Relaxed structures: Fm-3m TiN(100) on P63/mmc BaAgP(10-10)

9 cells of TiN(100) on 2 of BaAgP(10-10), with [01-1] along [0001]; the film is strained by −0.1% and −1.3% in the plane and +0.5% along its normal. The learned potential PET-MAD placed the film on the substrate, for up to three pairs of terminations. DFT then relaxed up to 6 Å on each side of the interface, with the rest of the substrate held and the rest of the film rigid, and the same atoms of each slab alone.

The interface (24 Ag, 24 Ba, 54 N, 24 P and 54 Ti atoms), relaxed in r2SCAN+rVV10:
180
Lattice="0 8.8647 0 -8.9675 0 0 0 0 50.4" pbc="T T F"
Ag -6.724 6.646 6.772
Ag -2.241 6.646 6.772
P -8.966 6.645 7.737
P -4.482 6.645 7.737
Ba -6.721 0.033 9.053
Ba -2.237 0.033 9.053
Ba -6.726 4.402 9.054
Ba -2.243 4.402 9.054
P -4.483 2.22 10.278
P 0 2.22 10.278
Ag -4.485 6.648 10.312
Ag -0.002 6.648 10.312
Ag -6.721 2.215 11.629
Ag -2.237 2.215 11.629
P -6.727 6.653 11.581
P -2.243 6.653 11.581
Ba -4.484 0 12.907
Ba 0 0 12.907
Ba -4.484 4.432 12.907
Ba 0 4.432 12.907
P -6.726 2.216 14.202
P -2.242 2.216 14.202
Ag -6.726 6.649 14.202
Ag -2.242 6.649 14.202
Ag -4.484 2.216 15.496
Ag 0 2.216 15.496
P -4.484 6.649 15.496
P 0 6.649 15.496
Ba -6.726 0 16.79
Ba -2.242 0 16.79
Ba -6.726 4.432 16.79
Ba -2.242 4.432 16.79
P -4.484 2.216 18.085
P 0 2.216 18.085
Ag -4.484 6.649 18.085
Ag 0 6.649 18.085
Ag -6.726 2.216 19.379
Ag -2.242 2.216 19.379
P -6.726 6.649 19.379
P -2.242 6.649 19.379
Ba -4.484 0 20.673
Ba 0 0 20.673
Ba -4.484 4.432 20.673
Ba 0 4.432 20.673
P -6.726 2.216 21.968
P -2.242 2.216 21.968
Ag -6.726 6.649 21.968
Ag -2.242 6.649 21.968
Ag -4.484 2.216 23.262
Ag 0 2.216 23.262
P -4.484 6.649 23.262
P 0 6.649 23.262
Ba -6.726 0 24.556
Ba -2.242 0 24.556
Ba -6.726 4.432 24.556
Ba -2.242 4.432 24.556
Ag -4.483 6.654 25.841
Ag 0 6.654 25.841
P -8.953 2.218 25.873
P -4.496 2.218 25.873
Ag -2.24 2.217 27.083
Ag -6.724 2.218 27.176
P -6.725 6.656 27.17
P -2.241 6.655 27.172
Ba -4.481 4.503 28.434
Ba 0 4.503 28.434
Ba -4.481 8.808 28.449
Ba 0 8.809 28.449
P -2.237 2.222 29.597
P -6.723 2.225 29.726
Ag -4.444 2.239 30.716
Ag -0.029 2.239 30.72
N -6.707 5.22 32.919
N -3.719 5.221 32.899
N -0.727 5.221 32.898
N -6.707 8.171 32.92
N -3.72 8.171 32.9
N -0.726 8.171 32.899
Ti -2.224 0.767 33.047
N -6.707 2.264 33.047
N -3.722 2.264 32.957
N -0.725 2.265 32.959
Ti -8.167 0.768 33.091
Ti -5.246 0.768 33.092
Ti -8.168 3.759 33.091
Ti -5.244 3.759 33.092
Ti -2.224 3.762 33.05
Ti -8.201 6.696 33.09
Ti -5.212 6.696 33.09
Ti -2.223 6.697 33.076
N -2.223 0.787 35.05
N -2.223 6.696 35.048
N -8.204 0.785 35.072
N -5.209 0.785 35.073
Ti -6.707 2.265 35.146
Ti -3.711 2.264 35.117
Ti -0.734 2.263 35.117
N -8.205 3.743 35.072
N -5.209 3.743 35.072
N -2.223 3.741 35.05
Ti -6.707 5.213 35.143
Ti -3.711 5.208 35.123
Ti -0.735 5.209 35.122
N -8.205 6.697 35.057
N -5.209 6.697 35.057
Ti -6.707 8.178 35.143
Ti -3.709 8.185 35.122
Ti -0.736 8.185 35.121
Ti -8.201 0.78 37.181
Ti -5.211 0.78 37.181
Ti -2.222 0.784 37.168
N -6.706 2.264 37.238
N -3.718 2.264 37.22
N -0.727 2.264 37.22
Ti -8.201 3.748 37.181
Ti -5.211 3.749 37.181
Ti -2.222 3.744 37.169
N -6.706 5.22 37.228
N -3.716 5.221 37.219
N -0.729 5.221 37.219
Ti -8.198 6.697 37.175
Ti -5.214 6.696 37.175
Ti -2.222 6.697 37.173
N -6.706 8.174 37.228
N -3.716 8.172 37.219
N -0.729 8.172 37.219
N -8.199 0.786 39.291
N -5.21 0.786 39.291
N -2.221 0.786 39.291
Ti -6.707 2.265 39.321
Ti -3.717 2.265 39.321
Ti -0.728 2.265 39.321
N -8.199 3.741 39.291
N -5.21 3.741 39.291
N -2.221 3.741 39.291
Ti -6.707 5.22 39.321
Ti -3.717 5.22 39.321
Ti -0.728 5.22 39.321
N -8.199 6.696 39.291
N -5.21 6.696 39.291
N -2.221 6.696 39.291
Ti -6.707 8.175 39.321
Ti -3.717 8.175 39.321
Ti -0.728 8.175 39.321
Ti -8.201 0.786 41.406
Ti -5.212 0.786 41.406
Ti -2.223 0.786 41.406
N -6.704 2.264 41.426
N -3.715 2.264 41.426
N -0.726 2.264 41.426
Ti -8.201 3.741 41.406
Ti -5.212 3.741 41.406
Ti -2.223 3.741 41.406
N -6.704 5.218 41.426
N -3.715 5.218 41.426
N -0.726 5.218 41.426
Ti -8.201 6.696 41.406
Ti -5.212 6.696 41.406
Ti -2.223 6.696 41.406
N -6.704 8.173 41.426
N -3.715 8.173 41.426
N -0.726 8.173 41.426
Ti -6.704 2.263 43.414
Ti -3.715 2.263 43.414
Ti -0.726 2.263 43.414
Ti -6.704 5.218 43.414
Ti -3.715 5.218 43.414
Ti -0.726 5.218 43.414
Ti -6.704 8.173 43.414
Ti -3.715 8.173 43.414
Ti -0.726 8.173 43.414
N -8.197 0.787 43.604
N -5.208 0.787 43.604
N -2.219 0.787 43.604
N -8.197 3.742 43.604
N -5.208 3.742 43.604
N -2.219 3.742 43.604
N -8.197 6.697 43.604
N -5.208 6.697 43.604
N -2.219 6.697 43.604

The strained slab of Fm-3m TiN(100) alone (54 N and 54 Ti atoms), relaxed in r2SCAN+rVV10:
108
Lattice="0 8.8647 0 -8.9675 0 0 0 0 24" pbc="T T F"
N -6.703 2.271 6.675
N -3.713 2.271 6.675
N -0.724 2.271 6.675
N -6.703 5.226 6.675
N -3.713 5.226 6.675
N -0.724 5.226 6.675
N -6.703 8.181 6.675
N -3.713 8.181 6.675
N -0.724 8.181 6.675
Ti -8.197 0.794 6.851
Ti -5.208 0.794 6.851
Ti -2.219 0.794 6.851
Ti -8.197 3.749 6.851
Ti -5.208 3.749 6.851
Ti -2.219 3.749 6.851
Ti -8.197 6.704 6.851
Ti -5.208 6.704 6.851
Ti -2.219 6.704 6.851
N -8.197 0.794 8.822
N -5.208 0.794 8.822
N -2.219 0.794 8.822
N -8.197 3.749 8.822
N -5.208 3.749 8.822
N -2.219 3.749 8.822
N -8.197 6.704 8.822
N -5.208 6.704 8.822
N -2.219 6.704 8.822
Ti -6.703 2.271 8.886
Ti -3.713 2.272 8.886
Ti -0.725 2.272 8.886
Ti -6.703 5.226 8.886
Ti -3.713 5.226 8.886
Ti -0.724 5.226 8.886
Ti -6.703 8.181 8.886
Ti -3.714 8.181 8.886
Ti -0.724 8.181 8.886
Ti -8.197 0.794 10.93
Ti -5.208 0.794 10.93
Ti -2.219 0.794 10.93
Ti -8.197 3.749 10.93
Ti -5.208 3.749 10.93
Ti -2.219 3.749 10.93
Ti -8.197 6.704 10.93
Ti -5.208 6.704 10.93
Ti -2.219 6.704 10.93
N -6.703 2.271 10.98
N -3.713 2.271 10.98
N -0.724 2.271 10.98
N -6.703 5.226 10.98
N -3.713 5.226 10.98
N -0.724 5.226 10.98
N -6.703 8.181 10.98
N -3.713 8.181 10.98
N -0.724 8.181 10.98
N -8.196 0.793 13.047
N -5.207 0.793 13.047
N -2.217 0.793 13.047
N -8.196 3.748 13.047
N -5.207 3.748 13.047
N -2.217 3.748 13.047
N -8.196 6.703 13.047
N -5.207 6.703 13.047
N -2.217 6.703 13.047
Ti -6.703 2.272 13.078
Ti -3.714 2.272 13.078
Ti -0.725 2.272 13.078
Ti -6.703 5.227 13.078
Ti -3.714 5.227 13.078
Ti -0.725 5.227 13.078
Ti -6.703 8.181 13.078
Ti -3.714 8.181 13.078
Ti -0.725 8.181 13.078
Ti -8.198 0.793 15.162
Ti -5.208 0.793 15.162
Ti -2.219 0.793 15.162
N -6.701 2.27 15.182
N -3.712 2.27 15.182
N -0.723 2.27 15.182
Ti -8.198 3.748 15.162
Ti -5.208 3.748 15.162
Ti -2.219 3.748 15.162
N -6.701 5.225 15.182
N -3.712 5.225 15.182
N -0.723 5.225 15.182
Ti -8.198 6.702 15.162
Ti -5.208 6.702 15.162
Ti -2.219 6.702 15.162
N -6.701 8.18 15.182
N -3.712 8.18 15.182
N -0.723 8.18 15.182
Ti -6.701 2.27 17.17
Ti -3.712 2.27 17.17
Ti -0.722 2.27 17.17
Ti -6.701 5.225 17.17
Ti -3.712 5.225 17.17
Ti -0.722 5.225 17.17
Ti -6.701 8.18 17.17
Ti -3.712 8.18 17.17
Ti -0.722 8.18 17.17
N -8.194 0.794 17.36
N -5.205 0.794 17.36
N -2.216 0.794 17.36
N -8.194 3.749 17.36
N -5.205 3.749 17.36
N -2.216 3.749 17.36
N -8.194 6.704 17.36
N -5.205 6.704 17.36
N -2.216 6.704 17.36
